Relaxed structures: Ccce AuSn4(001) on C2/m TaSb2(001)

4 cells of AuSn4(001) on 8 of TaSb2(001), with [310] along [110]; the film is strained by +2.6% and −4.9% in the plane and +1.4% along its normal. The learned potential PET-MAD placed the film on the substrate, for up to three pairs of terminations. DFT then relaxed up to 6 Å on each side of the interface, with the rest of the substrate held and the rest of the film rigid, and the same atoms of each slab alone.

The interface (16 Au, 64 Sb, 64 Sn and 32 Ta atoms), relaxed in r2SCAN+rVV10:
176
Lattice="-3.6719 10.2447 0 -12.8515 -5.1224 0 0 0 40.32" pbc="T T F"
Sb -12.85 0.469 6.947
Sb -9.178 0.469 6.947
Sb -5.506 0.469 6.947
Sb -1.835 0.469 6.947
Sb -14.686 5.591 6.947
Sb -11.014 5.591 6.947
Sb -7.343 5.591 6.947
Sb -3.671 5.591 6.947
Sb -12.851 -2.49 7.605
Sb -9.18 -2.49 7.605
Sb -14.687 2.632 7.605
Sb -11.016 2.632 7.605
Sb -7.344 2.632 7.605
Sb -3.672 2.632 7.605
Sb -9.18 7.754 7.605
Sb -5.508 7.755 7.605
Ta -11.014 -3.47 9.624
Ta -12.85 1.653 9.624
Ta -9.178 1.653 9.624
Ta -5.506 1.653 9.624
Ta -1.834 1.653 9.624
Ta -11.014 6.775 9.624
Ta -7.342 6.775 9.624
Ta -3.67 6.775 9.624
Sb -11.013 -0.55 10.138
Sb -7.342 -0.55 10.138
Sb -3.67 -0.55 10.138
Sb -12.849 4.572 10.138
Sb -9.178 4.572 10.138
Sb -5.506 4.572 10.138
Sb -1.834 4.572 10.138
Sb -3.67 9.694 10.138
Sb -12.851 -2.777 11.773
Sb -9.18 -2.777 11.773
Sb -14.687 2.345 11.773
Sb -11.016 2.345 11.773
Sb -7.344 2.345 11.773
Sb -3.672 2.345 11.773
Sb -9.18 7.468 11.773
Sb -5.508 7.468 11.773
Ta -12.851 0.152 12.333
Ta -9.18 0.152 12.333
Ta -5.508 0.152 12.333
Ta -1.836 0.152 12.333
Ta -14.687 5.275 12.333
Ta -11.016 5.275 12.333
Ta -7.344 5.275 12.333
Ta -3.672 5.275 12.333
Sb -11.016 -0.739 14.315
Sb -7.344 -0.739 14.315
Sb -3.672 -0.739 14.315
Sb -12.851 4.383 14.315
Sb -9.18 4.383 14.315
Sb -5.508 4.383 14.315
Sb -1.836 4.383 14.315
Sb -3.672 9.506 14.315
Sb -11.016 -3.483 14.815
Sb -12.851 1.639 14.815
Sb -9.18 1.639 14.815
Sb -5.508 1.639 14.815
Sb -1.836 1.639 14.815
Sb -11.016 6.762 14.815
Sb -7.344 6.762 14.815
Sb -3.672 6.762 14.815
Ta -12.832 -4.37 16.805
Ta -11.012 0.744 16.813
Ta -14.674 0.754 16.788
Ta -7.346 0.753 16.803
Ta -3.685 0.756 16.809
Ta -12.852 5.863 16.831
Ta -9.194 5.871 16.832
Ta -5.524 5.861 16.812
Sb -12.823 -1.442 17.34
Sb -14.681 3.678 17.336
Sb -11.037 3.659 17.293
Sb -7.356 3.671 17.345
Sb -3.667 3.68 17.305
Sb -5.511 8.796 17.317
Sb -9.184 -1.45 17.368
Sb -5.519 -1.432 17.372
Sb -3.657 6.583 18.906
Sb -11.002 -3.672 19.017
Sb -12.856 1.443 19.012
Sb -9.174 1.444 18.972
Sb -5.515 1.467 19.021
Sb -1.82 1.454 18.957
Sb -7.366 6.602 18.984
Sb -11.03 6.567 19.098
Ta -3.621 -0.727 19.442
Ta -12.827 4.379 19.409
Ta -9.249 4.356 19.396
Ta -5.497 4.416 19.398
Ta -1.822 4.38 19.407
Ta -3.672 9.512 19.423
Ta -11.016 -0.737 19.493
Ta -7.371 -0.699 19.491
Sn -10.958 2.853 21.237
Sn -3.695 3.193 21.228
Sn -5.378 8.22 21.311
Sn -12.873 -1.924 21.445
Sn -9.298 -1.943 21.384
Sn -5.445 -1.625 21.36
Sn -14.728 3.713 21.582
Sn -7.781 4.732 21.682
Sn -2.26 5.913 21.828
Au -0.219 0.504 22.035
Sn -3.079 0.56 22.109
Au -5.114 5.466 22.058
Sn -7.677 0.528 22.178
Au -10.675 0.344 22.426
Au -8.998 6.72 23.208
Sn -12.569 3.961 23.554
Sn -11.803 6.787 23.6
Sn -6.247 3.007 23.659
Sn -13.226 -0.091 23.923
Sn -6.305 7.264 23.982
Sn -6.127 -0.991 24.329
Sn -10.666 -1.68 24.615
Sn -12.148 -4.354 24.675
Sn -10.384 1.931 24.682
Sn -15.601 2.758 24.704
Sn -3.99 5.041 24.663
Sn -4.117 1.049 24.777
Sn -9.229 4.641 24.905
Au -13.048 2.156 25.792
Au -8.187 -1.766 25.95
Au -1.686 0.831 26.017
Au -6.663 4.644 25.988
Sn -12.483 -0.418 26.965
Sn -8.805 0.765 26.957
Sn -6.058 2.144 26.965
Sn -2.379 3.326 26.957
Sn -13.854 4.606 26.957
Sn -11.106 5.985 26.965
Sn -7.428 7.168 26.957
Sn -4.68 8.546 26.965
Sn -12.705 -3.718 28.025
Sn -9.96 -2.34 28.025
Sn -6.279 -1.157 28.025
Sn -3.534 0.221 28.025
Sn -15.009 1.501 28.025
Sn -11.328 2.685 28.025
Sn -8.583 4.062 28.025
Sn -4.902 5.246 28.025
Au -10.648 0.173 29.155
Au -4.222 2.734 29.155
Au -15.697 4.015 29.155
Au -9.271 6.576 29.155
Sn -13.258 0.19 30.173
Sn -8.034 0.156 30.151
Sn -1.608 2.717 30.151
Sn -6.833 2.751 30.173
Sn -13.083 3.997 30.151
Sn -11.881 6.593 30.173
Sn -6.657 6.559 30.151
Sn -5.456 9.154 30.173
Sn -11.817 -4.41 31.457
Sn -5.391 -1.848 31.457
Sn -10.844 -1.622 31.466
Sn -4.418 0.939 31.466
Sn -10.44 1.993 31.457
Sn -4.014 4.555 31.457
Sn -9.467 4.781 31.466
Sn -3.042 7.342 31.466
Au -8.116 -1.74 32.135
Au -1.69 0.821 32.135
Au -13.165 2.102 32.135
Au -6.739 4.663 32.135
Sn -12.564 -0.207 33.41
Sn -8.7 0.586 33.379
Sn -6.138 2.354 33.41
Sn -2.274 3.147 33.379
Sn -13.749 4.427 33.379
Sn -11.187 6.196 33.41
Sn -7.323 6.989 33.379
Sn -4.761 8.757 33.41

The strained slab of Ccce AuSn4(001) alone (16 Au and 64 Sn atoms), relaxed in r2SCAN+rVV10:
80
Lattice="-3.6719 10.2447 0 -12.8515 -5.1224 0 0 0 25.6" pbc="T T F"
Sn -12.983 -4.025 6.825
Sn -3.263 0.651 6.792
Sn -8.315 4.471 6.817
Sn -5.181 4.916 6.797
Sn -5.807 -1.183 7.046
Sn -2.64 6.748 7.041
Sn -10.416 -2.232 7.067
Sn -10.882 2.68 7.079
Au -4.227 2.779 8.143
Au -10.653 0.22 8.154
Au -15.735 4.053 8.17
Au -9.243 6.63 8.169
Sn -7.937 -0.005 8.79
Sn -13.37 0.442 8.787
Sn -12.999 3.907 8.836
Sn -11.981 6.777 8.83
Sn -6.545 6.473 8.941
Sn -5.584 9.329 8.936
Sn -1.504 2.699 8.969
Sn -6.954 2.86 8.961
Sn -11.972 -4.284 10.129
Sn -4.275 0.889 10.13
Sn -9.34 4.715 10.123
Sn -4.187 4.665 10.132
Sn -10.748 -1.667 10.186
Sn -5.531 -1.726 10.198
Sn -10.564 2.098 10.193
Sn -2.93 7.279 10.194
Au -8.141 -1.716 11.23
Au -13.173 2.136 11.23
Au -1.697 0.855 11.284
Au -6.765 4.686 11.283
Sn -12.493 -0.382 12.329
Sn -8.815 0.801 12.322
Sn -6.067 2.18 12.329
Sn -2.389 3.362 12.322
Sn -13.864 4.643 12.322
Sn -11.116 6.021 12.329
Sn -7.438 7.204 12.322
Sn -4.69 8.582 12.329
Sn -12.715 -3.682 13.39
Sn -9.97 -2.304 13.39
Sn -6.289 -1.121 13.39
Sn -3.544 0.257 13.39
Sn -15.018 1.537 13.39
Sn -11.338 2.721 13.39
Sn -8.593 4.098 13.39
Sn -4.912 5.282 13.39
Au -10.658 0.209 14.519
Au -4.232 2.77 14.519
Au -15.707 4.051 14.519
Au -9.281 6.612 14.519
Sn -13.268 0.226 15.537
Sn -8.044 0.192 15.515
Sn -6.843 2.787 15.537
Sn -1.618 2.753 15.515
Sn -13.092 4.033 15.515
Sn -11.891 6.629 15.537
Sn -6.667 6.595 15.515
Sn -5.466 9.19 15.537
Sn -11.827 -4.373 16.821
Sn -5.401 -1.812 16.821
Sn -10.854 -1.586 16.831
Sn -4.428 0.975 16.831
Sn -10.45 2.029 16.821
Sn -4.024 4.591 16.821
Sn -9.477 4.817 16.831
Sn -3.051 7.378 16.831
Au -8.126 -1.704 17.499
Au -1.7 0.857 17.499
Au -13.175 2.138 17.499
Au -6.749 4.699 17.499
Sn -8.71 0.622 18.743
Sn -2.284 3.183 18.743
Sn -13.759 4.463 18.743
Sn -7.333 7.025 18.743
Sn -12.574 -0.171 18.774
Sn -6.148 2.39 18.774
Sn -11.197 6.232 18.774
Sn -4.771 8.793 18.774

The interface (16 Au, 64 Sb, 64 Sn and 32 Ta atoms), relaxed in r2SCAN+rVV10:
176
Lattice="-3.6719 10.2447 0 -12.8515 -5.1224 0 0 0 40.32" pbc="T T F"
Sb -12.85 -3.819 6.716
Sb -14.686 1.303 6.716
Sb -11.014 1.303 6.716
Sb -7.342 1.303 6.716
Sb -3.671 1.303 6.716
Sb -12.85 6.425 6.716
Sb -9.178 6.425 6.716
Sb -5.506 6.425 6.716
Ta -11.016 -3.473 8.774
Ta -12.852 1.649 8.774
Ta -9.18 1.649 8.774
Ta -5.508 1.649 8.774
Ta -1.837 1.649 8.774
Ta -11.016 6.771 8.774
Ta -7.344 6.771 8.774
Ta -3.672 6.771 8.774
Sb -11.016 -0.626 9.052
Sb -7.344 -0.626 9.052
Sb -3.672 -0.626 9.052
Sb -12.852 4.496 9.052
Sb -9.18 4.496 9.052
Sb -5.508 4.496 9.052
Sb -1.836 4.496 9.052
Sb -3.672 9.619 9.052
Sb -12.852 -2.745 10.841
Sb -9.18 -2.745 10.841
Sb -14.688 2.377 10.841
Sb -11.016 2.377 10.841
Sb -7.344 2.377 10.841
Sb -3.672 2.377 10.841
Sb -9.18 7.5 10.841
Sb -5.508 7.5 10.841
Ta -12.852 0.149 11.295
Ta -9.18 0.149 11.295
Ta -5.508 0.149 11.295
Ta -1.836 0.149 11.295
Ta -14.688 5.271 11.295
Ta -11.016 5.271 11.295
Ta -7.344 5.271 11.295
Ta -3.672 5.271 11.295
Sb -11.016 -0.739 13.293
Sb -7.344 -0.739 13.293
Sb -3.672 -0.739 13.293
Sb -12.851 4.383 13.293
Sb -9.18 4.383 13.293
Sb -5.508 4.383 13.293
Sb -1.836 4.383 13.293
Sb -3.672 9.506 13.293
Sb -11.016 -3.483 13.792
Sb -12.851 1.639 13.792
Sb -9.18 1.639 13.792
Sb -5.508 1.639 13.792
Sb -1.836 1.639 13.792
Sb -11.016 6.762 13.792
Sb -7.344 6.762 13.792
Sb -3.672 6.762 13.792
Ta -12.86 -4.367 15.784
Ta -14.703 0.746 15.784
Ta -11.022 0.747 15.802
Ta -7.343 0.737 15.776
Ta -3.685 0.742 15.776
Ta -12.861 5.863 15.775
Ta -9.184 5.859 15.779
Ta -5.504 5.864 15.769
Sb -5.515 -1.463 16.31
Sb -12.87 -1.438 16.346
Sb -9.169 -1.449 16.336
Sb -14.698 3.676 16.326
Sb -11.026 3.668 16.321
Sb -7.33 3.662 16.321
Sb -3.681 3.679 16.339
Sb -5.517 8.796 16.31
Sb -5.516 1.422 17.95
Sb -1.865 1.445 17.943
Sb -11.033 6.548 17.926
Sb -7.326 6.546 17.934
Sb -11.024 -3.669 17.962
Sb -9.159 1.438 17.956
Sb -12.877 1.451 17.97
Sb -3.691 6.575 17.961
Ta -9.177 4.364 18.444
Ta -11.015 -0.754 18.471
Ta -7.324 -0.788 18.505
Ta -3.682 -0.806 18.461
Ta -12.873 4.379 18.481
Ta -5.514 4.372 18.504
Ta -1.859 4.394 18.512
Ta -3.702 9.518 18.454
Sb -5.484 -2.112 20.219
Sb -3.669 3.287 20.346
Sb -11.015 3.456 20.359
Sb -7.379 3.453 20.406
Sb -5.523 8.652 20.436
Sb -9.12 -1.624 20.475
Sb -12.884 -1.486 20.52
Sb -14.755 3.529 20.457
Sn -12.913 -4.314 20.885
Sn -10.896 0.61 20.97
Sn -12.761 5.781 21.043
Sn -3.978 0.526 21.101
Sn -6.941 0.61 21.109
Sn -14.827 0.718 21.186
Sn -5.517 5.742 21.164
Sn -9.237 5.437 21.579
Au -14.855 5.161 22.811
Au -3.738 4.336 22.894
Au -8.954 8.102 22.973
Sn -1.9 0.412 23.199
Au -10.571 1.565 23.369
Sn -8.001 -1.778 23.485
Sn -6.229 7.706 23.522
Sn -13.962 -1.572 23.639
Sn -13.295 1.396 23.812
Sn -7.834 1.441 23.809
Sn -6.48 4.16 23.799
Sn -12.391 5.597 24.071
Sn -11.634 -3.229 24.865
Sn -3.967 2.364 24.944
Sn -15.416 3.525 24.918
Sn -5.154 -0.347 25.033
Sn -9.02 6.187 24.988
Sn -10.47 -0.549 25.142
Sn -10.288 3.548 25.102
Sn -3.784 6.035 25.06
Au -7.776 -0.365 26.084
Au -6.432 6.043 26.064
Au -1.385 2.188 26.168
Au -12.904 3.454 26.171
Sn -12.166 0.968 27.169
Sn -8.488 2.151 27.162
Sn -5.74 3.53 27.169
Sn -2.062 4.712 27.162
Sn -13.537 5.993 27.162
Sn -10.789 7.371 27.169
Sn -7.111 8.554 27.162
Sn -4.363 9.933 27.169
Sn -12.387 -2.332 28.229
Sn -9.643 -0.954 28.229
Sn -5.962 0.229 28.229
Sn -3.217 1.607 28.229
Sn -14.691 2.887 28.229
Sn -11.01 4.071 28.229
Sn -8.266 5.449 28.229
Sn -4.585 6.632 28.229
Au -10.331 1.559 29.359
Au -3.905 4.12 29.359
Au -15.379 5.401 29.359
Au -8.954 7.962 29.359
Sn -7.892 -2.266 30.377
Sn -14.142 -1.02 30.355
Sn -1.467 0.295 30.377
Sn -7.717 1.542 30.355
Sn -12.941 1.576 30.377
Sn -6.515 4.137 30.377
Sn -12.765 5.383 30.355
Sn -6.34 7.945 30.355
Sn -11.5 -3.023 31.661
Sn -5.074 -0.462 31.661
Sn -10.527 -0.236 31.671
Sn -4.101 2.325 31.671
Sn -10.123 3.379 31.661
Sn -15.576 3.606 31.671
Sn -3.697 5.941 31.661
Sn -9.15 6.167 31.671
Au -7.799 -0.354 32.339
Au -1.373 2.207 32.339
Au -12.848 3.488 32.339
Au -6.422 6.049 32.339
Sn -7.198 -2.663 33.614
Sn -0.772 -0.102 33.614
Sn -12.247 1.179 33.614
Sn -8.383 1.972 33.583
Sn -5.821 3.74 33.614
Sn -1.957 4.533 33.583
Sn -13.432 5.813 33.583
Sn -7.006 8.375 33.583

The interface (16 Au, 64 Sb, 64 Sn and 32 Ta atoms), relaxed in r2SCAN+rVV10:
176
Lattice="-3.6719 10.2447 0 -12.8515 -5.1224 0 0 0 40.32" pbc="T T F"
Ta -12.851 -2.664 7.024
Ta -9.179 -2.664 7.024
Sb -12.853 0.314 6.996
Sb -9.181 0.314 6.996
Sb -5.509 0.314 6.996
Sb -1.837 0.314 6.996
Ta -14.687 2.458 7.024
Ta -11.015 2.458 7.024
Ta -7.343 2.458 7.024
Ta -3.671 2.458 7.024
Sb -14.688 5.436 6.996
Sb -11.017 5.436 6.996
Sb -7.345 5.436 6.996
Sb -3.673 5.436 6.996
Ta -9.179 7.58 7.024
Ta -5.507 7.58 7.024
Sb -11.016 -1.826 8.948
Sb -7.344 -1.826 8.948
Sb -12.852 3.296 8.948
Sb -9.18 3.296 8.948
Sb -5.508 3.296 8.948
Sb -1.836 3.296 8.948
Sb -7.344 8.418 8.948
Sb -3.672 8.418 8.948
Ta -12.851 -4.072 9.39
Ta -14.687 1.05 9.39
Ta -11.015 1.05 9.39
Ta -7.344 1.05 9.39
Ta -3.672 1.05 9.39
Ta -12.851 6.173 9.39
Ta -9.18 6.173 9.39
Ta -5.508 6.173 9.39
Sb -12.851 0.161 11.397
Sb -9.18 0.161 11.397
Sb -5.508 0.161 11.397
Sb -1.836 0.161 11.397
Sb -14.687 5.284 11.397
Sb -11.016 5.284 11.397
Sb -7.344 5.284 11.397
Sb -3.672 5.284 11.397
Sb -12.851 -2.583 11.896
Sb -9.18 -2.583 11.896
Sb -14.687 2.539 11.896
Sb -11.016 2.539 11.896
Sb -7.344 2.539 11.896
Sb -3.672 2.539 11.896
Sb -9.18 7.662 11.896
Sb -5.508 7.662 11.896
Ta -11.016 -3.474 13.878
Ta -12.851 1.648 13.878
Ta -9.18 1.648 13.878
Ta -5.508 1.648 13.878
Ta -1.836 1.648 13.878
Ta -11.016 6.77 13.878
Ta -7.344 6.77 13.878
Ta -3.672 6.77 13.878
Sb -11.013 -0.55 14.4
Sb -7.348 -0.541 14.418
Sb -3.673 -0.528 14.437
Sb -12.828 4.576 14.417
Sb -9.169 4.58 14.428
Sb -5.516 4.585 14.449
Sb -1.846 4.581 14.443
Sb -3.672 9.699 14.41
Sb -12.835 -2.778 16.021
Sb -9.167 -2.818 16.05
Sb -14.686 2.337 16.049
Sb -11.007 2.325 16.033
Sb -7.359 2.342 16.046
Sb -9.187 7.482 16.022
Sb -3.676 2.378 16.061
Sb -5.522 7.496 16.051
Ta -14.691 5.225 16.549
Ta -12.836 0.129 16.583
Ta -9.201 0.104 16.579
Ta -5.523 0.185 16.584
Ta -1.813 0.197 16.582
Ta -10.964 5.257 16.613
Ta -7.345 5.287 16.622
Ta -3.709 5.31 16.612
Sb -11.03 -1.075 18.405
Sb -7.351 -0.903 18.423
Sb -12.805 4.226 18.422
Sb -3.647 -0.651 18.497
Sb -9.127 4.138 18.496
Sb -3.683 9.462 18.529
Sb -5.536 4.427 18.604
Sb -1.863 4.454 18.551
Sb -7.736 6.87 19.003
Sb -5.644 1.591 19.135
Sb -1.572 1.699 19.128
Sb -10.977 -3.869 19.228
Sb -12.589 1.434 19.164
Sb -9.464 1.382 19.173
Sb -10.813 6.577 19.224
Sb -3.671 6.706 19.285
Sn -3.51 0.833 21.153
Sn -7.463 0.268 21.271
Sn -5.915 6.543 21.31
Sn -12.952 -1.819 21.408
Sn -12.272 4.33 21.447
Sn -8.467 4.742 21.426
Sn -14.549 2.317 21.47
Sn -9.903 -1.495 21.586
Au -6.397 8.926 22.665
Au -7.72 2.526 22.796
Au -14.204 0.054 22.899
Au -12.845 6.486 22.935
Sn -5.479 -1.086 23.317
Sn -3.688 8.787 23.35
Sn -5.02 2.374 23.409
Sn -10.464 2.839 23.352
Sn -10.082 6.295 23.406
Sn -11.926 -3.717 23.498
Sn -4.059 5.246 23.469
Sn -11.462 0.041 23.682
Sn -2.586 0.528 24.748
Sn -9.108 -1.848 24.844
Sn -1.463 3.197 24.756
Sn -7.616 4.438 24.789
Sn -6.571 7.146 24.76
Sn -7.821 0.725 24.867
Sn -14.149 1.961 24.883
Sn -12.876 4.536 24.853
Au -11.723 -1.94 25.848
Au -5.19 0.65 25.785
Au -10.233 4.498 25.779
Au -3.959 7.051 25.776
Sn -12.36 0.6 26.92
Sn -9.612 1.979 26.928
Sn -5.934 3.161 26.92
Sn -3.186 4.54 26.928
Sn -14.661 5.821 26.928
Sn -10.983 7.003 26.92
Sn -8.235 8.382 26.928
Sn -4.557 9.564 26.92
Sn -13.515 -2.505 27.988
Sn -9.834 -1.322 27.988
Sn -7.089 0.056 27.988
Sn -3.408 1.239 27.988
Sn -14.882 2.52 27.988
Sn -12.138 3.898 27.988
Sn -8.457 5.081 27.988
Sn -5.712 6.459 27.988
Au -14.203 0.008 29.118
Au -7.777 2.569 29.118
Au -12.826 6.411 29.118
Au -6.4 8.972 29.118
Sn -11.764 -3.817 30.136
Sn -5.339 -1.256 30.136
Sn -11.589 -0.009 30.113
Sn -10.387 2.586 30.136
Sn -5.163 2.552 30.113
Sn -3.962 5.147 30.136
Sn -10.212 6.394 30.113
Sn -3.786 8.955 30.113
Sn -8.946 -2.013 31.419
Sn -2.521 0.548 31.419
Sn -7.973 0.775 31.429
Sn -13.995 1.829 31.419
Sn -1.547 3.336 31.429
Sn -7.569 4.39 31.419
Sn -13.022 4.616 31.429
Sn -6.596 7.178 31.429
Au -11.671 -1.905 32.098
Au -5.245 0.656 32.098
Au -10.294 4.498 32.098
Au -3.868 7.059 32.098
Sn -12.255 0.421 33.342
Sn -5.829 2.982 33.342
Sn -10.878 6.824 33.342
Sn -4.452 9.385 33.342
Sn -11.07 -4.214 33.372
Sn -4.644 -1.653 33.372
Sn -9.693 2.189 33.372
Sn -3.267 4.75 33.372
